Relaxed structures from a DFT study of Y on Si's site in Si3N4 (P63/m)

They can include metastable forms and reference structures, such as a clean host or a free molecule. Learned potentials proposed many of the starting structures, and made any amorphous part.

A periodic cell (N96Si71Y, charge +1, net moment 2 μB), relaxed in HSE06:
168
Lattice="0 -13.1593 0 11.3963 -6.5797 0 -3.7988 6.5797 11.6104" pbc="T T T"
N 8.619 -15.401 0.73
Si 5.411 -14.678 0.717
N 5.219 -12.955 0.724
N 1.369 -11.177 0.734
N 9.005 -11.047 0.677
Si -0.226 -10.479 0.74
Si 7.394 -10.47 0.703
N 4.822 -8.78 0.723
N 7.577 -8.762 0.739
Si 1.58 -8.082 0.738
Si 9.184 -8.125 0.713
Si 6.201 -7.733 0.72
N 1.403 -6.364 0.73
N 9.001 -6.405 0.708
N 5.162 -4.611 0.719
Si 3.587 -3.902 0.716
N 1.028 -2.157 0.72
N 3.819 -2.19 0.728
Si 2.436 -1.153 0.714
Si 9.949 -14.273 0.79
N -0.021 -8.749 0.865
N 9.76 -13.232 2.082
Si 9.843 -11.562 2.112
N 7.565 -4.481 2.135
N 10.358 -17.625 2.164
Si 7.837 -15.961 2.182
N 6.283 -15.092 2.184
N 2.421 -13.364 2.173
Si 5.18 -12.012 2.167
Si 2.212 -11.65 2.165
N 3.803 -10.977 2.191
N 6.635 -11.046 2.188
Si 4.028 -9.265 2.172
N 2.462 -8.518 2.177
N 10.024 -8.55 2.175
N 6.132 -6.806 2.179
Si 8.951 -5.485 2.16
Si 1.378 -5.404 2.168
Si 5.97 -5.093 2.168
N 2.786 -4.402 2.171
N 0.031 -4.346 2.18
Si 0.226 -2.638 2.173
N 8.591 -15.533 3.625
Si 5.369 -14.738 3.625
Y 8.136 -13.383 3.627
N 5.304 -12.977 3.627
N 1.355 -11.238 3.629
N 8.987 -11.131 3.628
Si -0.271 -10.645 3.629
Si 7.391 -10.415 3.629
N 0.183 -8.929 3.629
N 4.838 -8.8 3.629
N 7.594 -8.736 3.63
Si 9.203 -8.103 3.63
Si 1.712 -8.012 3.629
Si 6.197 -7.729 3.629
N 9.004 -6.395 3.629
N 1.411 -6.347 3.628
N 5.167 -4.603 3.627
Si 3.578 -3.918 3.626
N 3.789 -2.202 3.625
N 1.016 -2.134 3.63
Si 2.422 -1.143 3.628
Si 5.18 -12.012 5.088
Si 2.211 -11.649 5.094
N 3.803 -10.977 5.064
N 6.635 -11.046 5.07
Si 4.028 -9.265 5.085
N 2.463 -8.517 5.081
N 6.133 -6.808 5.08
Si 8.951 -5.486 5.097
Si 1.378 -5.404 5.089
Si 5.97 -5.095 5.085
Si -1.553 -4.982 5.144
N 7.565 -4.482 5.117
N 2.785 -4.401 5.081
N 0.031 -4.345 5.081
Si 7.838 -2.802 5.07
Si 0.225 -2.637 5.086
N -1.373 -1.971 5.085
N 6.284 -1.932 5.065
N 2.42 -0.203 5.083
N -1.038 2.114 5.093
N -1.635 -6.652 5.172
N -0.02 -8.748 6.391
N 8.623 -15.402 6.52
N 5.218 -12.954 6.529
N 1.369 -11.175 6.526
Si -0.227 -10.478 6.518
N 4.822 -8.782 6.534
N 7.577 -8.763 6.526
Si 1.581 -8.082 6.521
Si 9.183 -8.125 6.548
Si -1.446 -7.692 6.463
Si 6.2 -7.735 6.541
N 1.402 -6.364 6.527
N 5.163 -4.613 6.532
Si 3.588 -3.903 6.535
N 1.026 -2.154 6.541
N 3.819 -2.19 6.519
Si 5.412 -1.519 6.532
Si 2.437 -1.152 6.54
N 9.005 -11.048 6.581
Si 7.394 -10.47 6.556
N 9.003 -6.405 6.55
Si 5.175 -12.005 7.987
N 3.791 -10.972 7.97
N 6.577 -10.986 7.989
Si 4 -9.26 7.983
N 2.411 -8.552 7.966
N -1.431 -6.789 7.974
N 6.173 -6.791 7.985
Si 1.378 -5.421 7.985
Si -1.591 -5.058 7.994
Si 6.004 -5.067 7.982
N 0.003 -4.386 7.992
N 2.775 -4.397 7.98
N 7.595 -4.402 7.99
Si 0.211 -2.671 7.989
Si 7.818 -2.69 7.98
N -1.372 -1.97 7.999
N 6.237 -1.971 7.978
N 2.396 -0.202 7.985
Si -2.42 1.145 7.986
Si 2.201 1.52 7.984
N -1.02 2.18 7.971
Si 7.385 -10.487 9.445
N -0.001 -8.769 9.401
N 4.809 -8.765 9.427
Si 1.59 -8.099 9.427
Si -1.388 -7.729 9.417
Si 6.203 -7.733 9.446
N 1.413 -6.376 9.431
N -2.43 -4.612 9.447
N 5.17 -4.61 9.423
Si 3.59 -3.906 9.43
N 1.013 -2.172 9.441
N 3.8 -2.191 9.433
Si -2.212 -1.518 9.445
Si 5.396 -1.522 9.428
Si 2.417 -1.154 9.437
N -2.382 0.204 9.44
N 5.212 0.203 9.429
N 1.366 1.971 9.43
Si -0.217 2.676 9.425
N -2.776 4.396 9.431
N 7.592 -8.771 9.465
Si 5.176 -12.015 10.882
N 3.794 -10.981 10.869
N 6.576 -10.98 10.897
Si 4.015 -9.269 10.883
N 2.431 -8.553 10.877
N -1.398 -6.785 10.88
N 6.162 -6.792 10.889
Si 1.378 -5.426 10.877
Si -1.596 -5.064 10.887
Si 6.007 -5.059 10.874
N -0.005 -4.392 10.894
N 2.778 -4.407 10.882
N 7.601 -4.388 10.884
Si 0.201 -2.679 10.885
Si 7.813 -2.674 10.88
N -1.388 -1.974 10.905
N 6.232 -1.967 10.875
N 2.374 -0.206 10.886
Si -2.42 1.159 10.882
Si 2.203 1.517 10.879
N -1.022 2.184 10.88

A periodic cell (N96Si71Y, net moment 1 μB), relaxed in HSE06:
168
Lattice="0 -13.1593 0 11.3963 -6.5797 0 -3.7988 6.5797 11.6104" pbc="T T T"
N 9.037 -6.391 0.612
N 8.611 -15.347 0.742
Si 5.391 -14.679 0.725
Si 10.017 -14.32 0.73
N 5.199 -12.96 0.714
N 1.372 -11.189 0.709
N 8.969 -11.205 0.717
Si -0.213 -10.488 0.709
Si 7.391 -10.494 0.724
N 0.001 -8.774 0.715
N 4.828 -8.76 0.73
N 7.601 -8.778 0.719
Si 1.595 -8.111 0.743
Si 9.2 -8.12 0.692
Si 6.223 -7.74 0.722
N 5.18 -4.607 0.742
Si 3.592 -3.896 0.738
N 1.03 -2.189 0.705
N 3.804 -2.187 0.736
Si 2.419 -1.153 0.718
N 1.424 -6.388 0.769
Si 5.156 -11.993 2.148
N 3.798 -10.944 2.149
N 10.022 -8.715 2.096
Si 9.007 -5.481 2.07
Si 0.233 -2.718 2.15
N 10.376 -17.56 2.16
Si 7.801 -15.833 2.194
N 6.212 -15.131 2.189
N 2.377 -13.355 2.163
N 9.984 -13.362 2.17
Si 2.214 -11.628 2.158
Si 9.81 -11.64 2.167
N 6.579 -11.016 2.162
Si 4.017 -9.236 2.184
N 2.438 -8.538 2.193
N 6.173 -6.799 2.175
Si 1.391 -5.444 2.202
Si 5.992 -5.084 2.19
N 0.016 -4.423 2.18
N 2.756 -4.38 2.176
N 7.604 -4.412 2.276
N 8.973 -6.615 3.262
Si 9.18 -8.237 3.531
N 8.597 -15.288 3.632
Si 5.342 -14.626 3.606
Si 10.032 -14.3 3.621
N 5.132 -12.923 3.593
N 1.403 -11.164 3.601
N 8.97 -11.208 3.623
Si -0.176 -10.457 3.616
Si 7.367 -10.55 3.624
N 7.572 -8.852 3.63
N 0.014 -8.737 3.581
N 4.82 -8.731 3.643
Si 1.601 -8.087 3.637
Si 6.252 -7.752 3.62
N 5.083 -4.652 3.61
Si 3.533 -3.874 3.627
N 0.996 -2.168 3.616
N 3.77 -2.171 3.629
Si 2.386 -1.13 3.623
N 1.432 -6.366 3.656
Si 7.733 -15.625 5.077
Si 5.136 -12.008 5.064
Si 2.191 -11.613 5.079
N 6.572 -11.058 5.07
N 3.787 -10.946 5.077
Si 4.007 -9.24 5.085
N 2.424 -8.543 5.09
N -1.392 -6.783 5.078
N 6.291 -6.752 5.083
Y 8.88 -5.603 5.079
Si 1.368 -5.412 5.094
Si -1.589 -5.065 5.075
Si 5.833 -5.065 5.086
N -0.011 -4.374 5.081
N 2.748 -4.367 5.088
N 7.285 -4.132 5.087
Si 0.188 -2.654 5.078
N -1.406 -1.955 5.077
N 6.182 -1.763 5.07
N 2.351 -0.185 5.078
N -0.863 2.289 5.08
N 8.598 -15.287 6.521
N 5.131 -12.923 6.534
N 8.969 -11.209 6.525
Si -0.176 -10.457 6.543
Si 7.368 -10.548 6.516
N 7.573 -8.85 6.517
N 4.819 -8.73 6.528
Si 1.601 -8.086 6.543
Si 6.253 -7.751 6.545
Si -1.363 -7.72 6.536
N 1.432 -6.366 6.533
N 0.997 -2.168 6.54
N 3.769 -2.172 6.534
Si 5.341 -1.467 6.535
Si 2.385 -1.13 6.533
N 1.405 -11.163 6.558
N 0.015 -8.738 6.583
Si 9.18 -8.236 6.624
N 5.079 -4.655 6.561
Si 3.531 -3.876 6.551
N 8.97 -6.615 6.897
N 7.603 -4.413 7.887
N 6.21 -1.976 7.95
Si 5.158 -11.989 7.972
N 6.578 -11.009 7.977
N 3.8 -10.942 8.007
Si 4.017 -9.233 7.988
N 2.437 -8.535 7.991
N -1.411 -6.783 7.986
N 6.172 -6.799 7.991
Si 1.388 -5.447 7.992
Si -1.587 -5.061 7.983
Si 5.989 -5.085 7.98
N 0.015 -4.425 7.979
N 2.754 -4.385 8.004
Si 0.234 -2.72 8.006
Si 7.8 -2.674 7.957
N 2.377 -0.194 7.993
Si 2.216 1.532 8
N -1.018 2.176 7.999
N -1.373 -2.134 8.057
Si -2.389 1.098 8.091
Si 7.393 -10.486 9.416
N 4.823 -8.757 9.445
N 7.603 -8.773 9.424
Si 1.593 -8.11 9.442
Si -1.38 -7.741 9.427
Si 6.224 -7.741 9.443
N 1.421 -6.389 9.439
N -2.431 -4.627 9.428
N 5.177 -4.613 9.431
Si 3.587 -3.902 9.442
N 1.032 -2.187 9.447
N 3.801 -2.191 9.43
Si 5.39 -1.522 9.412
Si 2.419 -1.152 9.437
N 5.198 0.199 9.393
Si -0.211 2.671 9.448
N -2.782 4.387 9.408
N 0.001 -8.775 9.451
Si -2.194 -1.539 9.462
N -2.358 0.189 9.549
N 1.378 1.978 9.453
Si 5.192 -12.005 10.825
N 6.23 -1.988 10.846
N 3.804 -10.973 10.908
N 6.579 -10.972 10.859
Si 4.014 -9.258 10.893
N 2.431 -8.557 10.893
N -1.416 -6.792 10.876
N 6.185 -6.793 10.89
Si 1.382 -5.433 10.878
Si -1.592 -5.066 10.874
Si 6.01 -5.071 10.884
N 0.003 -4.399 10.874
N 2.784 -4.412 10.885
N 7.605 -4.399 10.872
Si 0.217 -2.686 10.896
Si 7.813 -2.683 10.866
N -1.367 -1.993 10.916
N 2.387 -0.205 10.888
Si 2.211 1.517 10.897
N -1.011 2.182 10.909
Si -2.401 1.15 10.951

A periodic cell (N96Si71Y, charge -1), relaxed in HSE06:
168
Lattice="0 -13.1593 0 11.3963 -6.5797 0 -3.7988 6.5797 11.6104" pbc="T T T"
N 9.044 -6.394 0.601
N 8.614 -15.341 0.734
Si 5.395 -14.683 0.729
Si 10.016 -14.318 0.729
N 5.2 -12.961 0.715
N 1.372 -11.189 0.709
N 8.965 -11.207 0.721
Si -0.215 -10.488 0.71
Si 7.39 -10.492 0.726
N 0.002 -8.774 0.714
N 4.828 -8.76 0.73
N 7.601 -8.777 0.719
Si 1.595 -8.111 0.746
Si 9.201 -8.118 0.69
Si 6.224 -7.736 0.726
N 5.171 -4.61 0.734
Si 3.591 -3.896 0.738
N 1.029 -2.182 0.709
N 3.804 -2.186 0.734
Si 2.421 -1.152 0.72
N 1.428 -6.389 0.775
N 3.8 -10.945 2.147
N 10.021 -8.709 2.098
Si 8.99 -5.473 2.057
N 10.377 -17.564 2.158
Si 7.807 -15.848 2.191
N 6.217 -15.132 2.187
N 2.381 -13.355 2.165
N 9.987 -13.362 2.169
Si 5.157 -11.996 2.15
Si 2.215 -11.628 2.159
Si 9.809 -11.642 2.171
N 6.578 -11.015 2.164
Si 4.019 -9.235 2.186
N 2.439 -8.539 2.195
N 6.17 -6.796 2.173
Si 1.391 -5.439 2.206
Si 5.997 -5.074 2.189
N 0.014 -4.421 2.19
N 2.749 -4.372 2.174
N 7.602 -4.411 2.173
Si 0.232 -2.715 2.153
N 8.955 -6.605 3.253
Si 9.174 -8.219 3.53
N 8.6 -15.298 3.628
Si 5.355 -14.636 3.613
Si 10.018 -14.308 3.621
N 5.133 -12.928 3.593
N 1.405 -11.163 3.599
N 8.967 -11.21 3.626
Si -0.179 -10.457 3.615
Si 7.367 -10.544 3.626
N 7.57 -8.848 3.629
N 0.014 -8.736 3.579
N 4.822 -8.732 3.643
Si 1.598 -8.085 3.639
Si 6.252 -7.737 3.627
N 5.077 -4.665 3.606
Si 3.546 -3.885 3.627
N 0.994 -2.162 3.619
N 3.775 -2.175 3.628
Si 2.393 -1.135 3.625
N 1.434 -6.363 3.659
Si 5.138 -12.012 5.063
Si 2.191 -11.613 5.079
N 6.571 -11.056 5.071
N 3.788 -10.947 5.074
Si 4.009 -9.238 5.085
N 2.424 -8.543 5.091
N -1.391 -6.785 5.078
N 6.289 -6.749 5.082
Y 8.854 -5.577 5.08
Si 1.37 -5.407 5.096
Si -1.59 -5.07 5.077
Si 5.9 -5.013 5.085
N -0.014 -4.371 5.084
N 2.744 -4.36 5.09
N 7.305 -4.151 5.086
Si 0.183 -2.649 5.08
Si 7.729 -2.56 5.076
N -1.409 -1.946 5.078
N 6.196 -1.767 5.07
N 2.355 -0.187 5.079
N -0.852 2.285 5.079
N 8.601 -15.297 6.524
N 5.133 -12.928 6.531
N 8.967 -11.21 6.526
Si -0.179 -10.458 6.543
Si 7.368 -10.542 6.516
N 7.571 -8.846 6.519
N 4.821 -8.73 6.527
Si 1.598 -8.085 6.543
Si -1.378 -7.729 6.535
Si 6.252 -7.736 6.537
N 1.433 -6.363 6.535
N 0.995 -2.163 6.541
N 3.774 -2.176 6.536
Si 5.355 -1.478 6.527
Si 2.393 -1.135 6.534
N 1.406 -11.163 6.559
N 0.014 -8.737 6.586
Si 9.175 -8.218 6.626
N 5.075 -4.667 6.565
Si 3.545 -3.887 6.551
N 8.953 -6.604 6.909
Si 5.159 -11.993 7.967
N 6.578 -11.009 7.976
N 3.801 -10.942 7.998
Si 4.019 -9.232 7.984
N 2.438 -8.534 7.992
N -1.408 -6.783 7.988
N 6.17 -6.796 7.992
Si 1.388 -5.443 7.993
Si -1.587 -5.063 7.982
Si 5.995 -5.074 7.982
N 0.013 -4.422 7.981
N 2.748 -4.378 8.007
N 7.601 -4.412 7.994
Si 0.233 -2.717 8.005
Si 7.806 -2.69 7.959
N 6.215 -1.979 7.95
N 2.38 -0.195 7.993
Si 2.217 1.533 7.999
N -1.018 2.174 8
N -1.373 -2.128 8.056
Si -2.407 1.107 8.105
Si 7.393 -10.484 9.415
N 4.825 -8.755 9.442
N 7.604 -8.771 9.425
Si 1.593 -8.11 9.442
Si -1.382 -7.739 9.428
Si 6.225 -7.735 9.438
N 1.422 -6.388 9.439
N -2.431 -4.626 9.428
N 5.168 -4.617 9.438
Si 3.587 -3.903 9.443
N 1.03 -2.184 9.448
N 3.801 -2.191 9.433
Si 5.394 -1.527 9.407
Si 2.421 -1.151 9.438
N 5.201 0.196 9.387
N 1.376 1.977 9.45
Si -0.214 2.671 9.446
N -2.781 4.395 9.416
N 0.002 -8.774 9.452
Si -2.193 -1.536 9.464
N -2.349 0.187 9.561
Si 5.19 -12.006 10.818
N 6.23 -1.994 10.844
N 3.805 -10.972 10.876
N 6.579 -10.972 10.857
Si 4.018 -9.26 10.89
N 2.433 -8.557 10.892
N -1.411 -6.789 10.879
N 6.19 -6.79 10.889
Si 1.382 -5.433 10.88
Si -1.592 -5.065 10.875
Si 6.01 -5.068 10.886
N 0.003 -4.398 10.874
N 2.779 -4.408 10.889
N 7.604 -4.398 10.907
Si 0.218 -2.685 10.897
Si 7.815 -2.684 10.869
N -1.367 -1.997 10.918
N 2.387 -0.204 10.888
Si 2.211 1.52 10.895
N -1.016 2.187 10.909
Si -2.403 1.152 10.958

A periodic cell (N96Si71Y, charge +1, net moment 2 μB), relaxed in DD-r2SCAN (24.8% exact exchange):
168
Lattice="0 -13.1054 0 11.3496 -6.5527 0 -3.7832 6.5527 11.5686" pbc="T T T"
N 8.584 -15.336 0.728
Si 5.39 -14.613 0.716
N 5.199 -12.896 0.722
N 1.367 -11.129 0.731
N 8.972 -11.004 0.676
Si -0.22 -10.433 0.736
Si 7.369 -10.425 0.702
N 4.801 -8.742 0.721
N 7.548 -8.724 0.737
Si 9.147 -8.085 0.71
Si 1.572 -8.044 0.735
Si 6.176 -7.701 0.718
N 8.965 -6.373 0.705
N 1.399 -6.333 0.729
N 5.145 -4.59 0.717
Si 3.576 -3.883 0.714
N 3.805 -2.178 0.727
N 1.024 -2.146 0.718
Si 2.426 -1.146 0.712
Si 9.911 -14.215 0.788
N -0.019 -8.712 0.861
N 9.729 -13.178 2.075
Si 9.808 -11.515 2.107
N 7.535 -4.46 2.128
N 10.32 -17.55 2.156
Si 7.806 -15.893 2.175
N 6.257 -15.026 2.178
N 2.412 -13.307 2.166
Si 5.161 -11.957 2.159
Si 2.204 -11.601 2.158
N 6.612 -10.997 2.182
N 3.789 -10.928 2.183
Si 4.009 -9.224 2.165
N 2.449 -8.48 2.171
N 9.982 -8.509 2.167
N 6.108 -6.777 2.171
Si 8.916 -5.458 2.152
Si 1.375 -5.375 2.159
Si 5.948 -5.072 2.16
N 2.778 -4.379 2.164
N 0.033 -4.323 2.172
Si 0.224 -2.622 2.165
N 8.555 -15.47 3.613
Si 5.345 -14.672 3.613
Y 8.093 -13.323 3.615
N 5.28 -12.918 3.614
N 1.354 -11.184 3.616
N 8.954 -11.082 3.616
Si -0.267 -10.61 3.616
Si 7.367 -10.367 3.616
N 0.176 -8.883 3.616
N 4.816 -8.76 3.616
N 7.564 -8.697 3.617
Si 9.166 -8.064 3.617
Si 1.715 -7.965 3.617
Si 6.171 -7.696 3.617
N 8.968 -6.363 3.616
N 1.407 -6.312 3.616
N 5.149 -4.583 3.614
Si 3.567 -3.9 3.614
N 3.774 -2.19 3.613
N 1.011 -2.122 3.617
Si 2.411 -1.136 3.615
N 3.788 -10.928 5.047
N 6.258 -1.919 5.046
Si 5.161 -11.957 5.07
Si 2.204 -11.6 5.075
N 6.612 -10.997 5.051
Si 4.009 -9.224 5.068
N 2.449 -8.48 5.063
N 6.109 -6.779 5.063
Si 8.916 -5.458 5.08
Si 1.375 -5.375 5.072
Si 5.948 -5.073 5.068
Si -1.542 -4.962 5.125
N 7.535 -4.46 5.099
N 2.777 -4.379 5.064
N 0.033 -4.323 5.064
Si 7.807 -2.787 5.052
Si 0.223 -2.621 5.069
N -1.368 -1.957 5.068
N 2.411 -0.201 5.065
N -1.03 2.108 5.076
N -1.62 -6.625 5.154
N -0.018 -8.711 6.371
Si -1.438 -7.662 6.44
N 8.587 -15.337 6.498
N 5.198 -12.896 6.506
N 1.367 -11.127 6.503
Si -0.221 -10.432 6.497
Si 7.369 -10.426 6.532
N 4.8 -8.744 6.511
N 7.547 -8.725 6.502
Si 9.145 -8.085 6.524
Si 1.572 -8.043 6.499
Si 6.175 -7.702 6.518
N 8.967 -6.373 6.528
N 1.398 -6.333 6.504
N 5.145 -4.592 6.509
Si 3.578 -3.884 6.513
N 3.805 -2.177 6.496
N 1.021 -2.143 6.518
Si 5.391 -1.507 6.509
Si 2.427 -1.146 6.517
N 8.972 -11.004 6.556
N 3.778 -10.925 7.942
N 2.401 -8.513 7.938
N -1.423 -6.761 7.946
N 6.211 -1.959 7.95
N -1.013 2.175 7.944
Si 5.158 -11.951 7.958
N 6.554 -10.937 7.96
Si 3.982 -9.219 7.955
N 6.15 -6.763 7.957
Si 1.376 -5.394 7.957
Si -1.582 -5.038 7.965
Si 5.982 -5.046 7.954
N 0.005 -4.365 7.964
N 2.767 -4.374 7.952
N 7.566 -4.381 7.962
Si 0.209 -2.657 7.961
Si 7.785 -2.675 7.952
N -1.368 -1.958 7.97
N 2.389 -0.2 7.957
Si -2.407 1.146 7.959
Si 2.194 1.514 7.956
Si 7.359 -10.442 9.41
N 0 -8.73 9.37
N 4.789 -8.728 9.394
N 7.562 -8.732 9.429
Si 1.584 -8.06 9.394
Si -1.382 -7.697 9.384
Si 6.177 -7.701 9.413
N 1.409 -6.345 9.398
N -2.416 -4.591 9.413
N 5.152 -4.589 9.39
Si 3.58 -3.887 9.397
N 1.008 -2.161 9.408
N 3.786 -2.179 9.4
Si -2.203 -1.507 9.411
Si 5.374 -1.51 9.395
Si 2.407 -1.148 9.403
N -2.371 0.208 9.407
N 5.192 0.207 9.395
N 1.364 1.964 9.397
Si -0.211 2.668 9.392
N -2.765 4.38 9.398
Si 5.158 -11.96 10.842
N 3.78 -10.933 10.831
Si 3.997 -9.228 10.844
N 2.421 -8.513 10.839
N -1.391 -6.756 10.842
Si 1.376 -5.398 10.839
Si -1.587 -5.043 10.848
Si 5.985 -5.038 10.836
N 2.771 -4.385 10.844
N 7.571 -4.367 10.846
Si 0.199 -2.664 10.846
Si 7.78 -2.659 10.841
N 6.206 -1.955 10.837
N 2.367 -0.205 10.848
Si -2.407 1.159 10.843
Si 2.196 1.511 10.841
N -1.015 2.18 10.842
N 6.552 -10.931 10.857
N 6.139 -6.764 10.85
N -0.003 -4.37 10.855
N -1.384 -1.962 10.866

A periodic cell (N96Si71Y, net moment 1 μB), relaxed in DD-r2SCAN (24.8% exact exchange):
168
Lattice="0 -13.1054 0 11.3496 -6.5527 0 -3.7832 6.5527 11.5686" pbc="T T T"
N 9 -6.362 0.61
N 8.575 -15.285 0.738
Si 5.369 -14.616 0.722
Si 9.975 -14.263 0.727
N 5.178 -12.904 0.712
N 8.935 -11.16 0.714
N 1.369 -11.143 0.706
Si 7.364 -10.451 0.721
Si -0.208 -10.445 0.706
N 0.002 -8.737 0.712
N 4.807 -8.725 0.728
N 7.57 -8.741 0.716
Si 1.588 -8.074 0.741
Si 9.162 -8.083 0.688
Si 6.197 -7.71 0.719
N 5.162 -4.589 0.739
Si 3.581 -3.88 0.735
N 1.025 -2.181 0.703
N 3.789 -2.178 0.734
Si 2.408 -1.15 0.716
N 1.419 -6.359 0.766
Si 5.137 -11.941 2.14
N 3.783 -10.899 2.141
N 9.979 -8.678 2.087
Si 8.972 -5.455 2.062
Si 0.23 -2.707 2.142
N 10.336 -17.485 2.152
Si 7.767 -15.769 2.185
N 6.185 -15.068 2.181
N 2.368 -13.302 2.156
N 9.944 -13.31 2.162
Si 2.206 -11.582 2.15
Si 9.772 -11.596 2.159
N 6.555 -10.969 2.154
Si 3.998 -9.197 2.176
N 2.427 -8.501 2.185
N 6.15 -6.773 2.167
Si 1.388 -5.418 2.194
Si 5.971 -5.065 2.181
N 0.017 -4.405 2.173
N 2.748 -4.36 2.168
N 7.574 -4.393 2.269
N 8.94 -6.587 3.246
Si 9.142 -8.201 3.516
N 8.561 -15.226 3.618
Si 5.319 -14.562 3.592
Si 9.991 -14.243 3.607
N 5.111 -12.867 3.58
N 8.936 -11.164 3.61
N 1.4 -11.119 3.587
Si 7.341 -10.507 3.611
Si -0.172 -10.413 3.602
N 7.542 -8.816 3.617
N 0.016 -8.7 3.568
N 4.799 -8.696 3.63
Si 1.595 -8.05 3.624
Si 6.226 -7.723 3.606
N 1.427 -6.336 3.643
N 5.065 -4.634 3.597
Si 3.522 -3.858 3.613
N 0.99 -2.159 3.603
N 3.756 -2.162 3.616
Si 2.374 -1.127 3.61
Si 5.117 -11.956 5.046
Si 7.701 -15.549 5.058
Si 2.184 -11.567 5.06
N 6.548 -11.011 5.052
N 3.772 -10.9 5.058
Si 3.989 -9.201 5.067
N 2.413 -8.506 5.072
N -1.386 -6.758 5.06
N 6.267 -6.727 5.064
Y 8.848 -5.581 5.061
Si 1.365 -5.387 5.075
Si 5.803 -5.05 5.068
Si -1.581 -5.046 5.057
N -0.011 -4.355 5.063
N 2.74 -4.347 5.07
N 7.249 -4.109 5.067
Si 0.185 -2.642 5.06
N -1.402 -1.945 5.059
N 6.155 -1.752 5.052
N 2.342 -0.186 5.06
N -0.855 2.285 5.061
N 8.561 -15.226 6.497
N 5.11 -12.867 6.51
N 8.935 -11.165 6.502
N 1.402 -11.118 6.535
Si 7.342 -10.505 6.493
Si -0.172 -10.413 6.52
N 7.543 -8.814 6.494
N 4.798 -8.694 6.504
Si 1.594 -8.05 6.519
Si -1.358 -7.69 6.513
Si 6.227 -7.722 6.522
N 1.427 -6.336 6.509
N 5.062 -4.637 6.538
Si 3.52 -3.86 6.528
N 0.991 -2.16 6.516
N 3.754 -2.163 6.51
Si 5.318 -1.458 6.512
Si 2.374 -1.126 6.51
N 0.016 -8.701 6.559
Si 9.142 -8.2 6.602
N 8.937 -6.587 6.876
Si 5.139 -11.938 7.944
N 6.554 -10.962 7.948
N 7.572 -4.394 7.857
Si 7.766 -2.664 7.929
N 6.184 -1.966 7.921
N 3.785 -10.896 7.977
Si 3.998 -9.194 7.959
N 2.426 -8.498 7.963
N -1.404 -6.758 7.958
N 6.149 -6.773 7.962
Si 1.385 -5.422 7.964
Si 5.968 -5.066 7.952
Si -1.578 -5.044 7.954
N 0.016 -4.406 7.95
N 2.746 -4.365 7.975
Si 0.23 -2.708 7.977
N -1.369 -2.125 8.029
N 2.369 -0.195 7.964
Si 2.208 1.524 7.971
N -1.011 2.17 7.97
Si -2.378 1.097 8.062
Si 7.366 -10.444 9.382
N 0.002 -8.739 9.417
N 4.802 -8.722 9.411
N 7.573 -8.736 9.39
Si 1.586 -8.073 9.408
Si -1.376 -7.711 9.394
Si 6.198 -7.711 9.409
N 1.416 -6.36 9.404
N -2.418 -4.609 9.394
N 5.159 -4.594 9.397
Si 3.577 -3.887 9.407
N 1.026 -2.179 9.413
N 3.786 -2.181 9.396
Si -2.185 -1.53 9.429
Si 5.368 -1.513 9.378
Si 2.408 -1.149 9.403
N 5.178 0.201 9.359
N 1.375 1.969 9.418
Si -0.207 2.66 9.414
N -2.772 4.367 9.375
N -2.348 0.192 9.515
Si 5.172 -11.953 10.786
N 6.554 -10.926 10.82
N -1.409 -6.766 10.837
Si 1.379 -5.408 10.839
Si 5.987 -5.052 10.845
Si -1.584 -5.048 10.835
N 0.004 -4.38 10.835
N 2.775 -4.392 10.846
N 7.574 -4.381 10.836
Si 7.779 -2.672 10.827
N 6.204 -1.979 10.806
N 2.378 -0.206 10.848
N 3.79 -10.927 10.866
Si 3.996 -9.22 10.853
N 2.42 -8.52 10.853
N 6.161 -6.767 10.851
Si 0.214 -2.674 10.857
N -1.362 -1.983 10.877
Si -2.389 1.148 10.911
Si 2.204 1.509 10.857
N -1.004 2.175 10.87
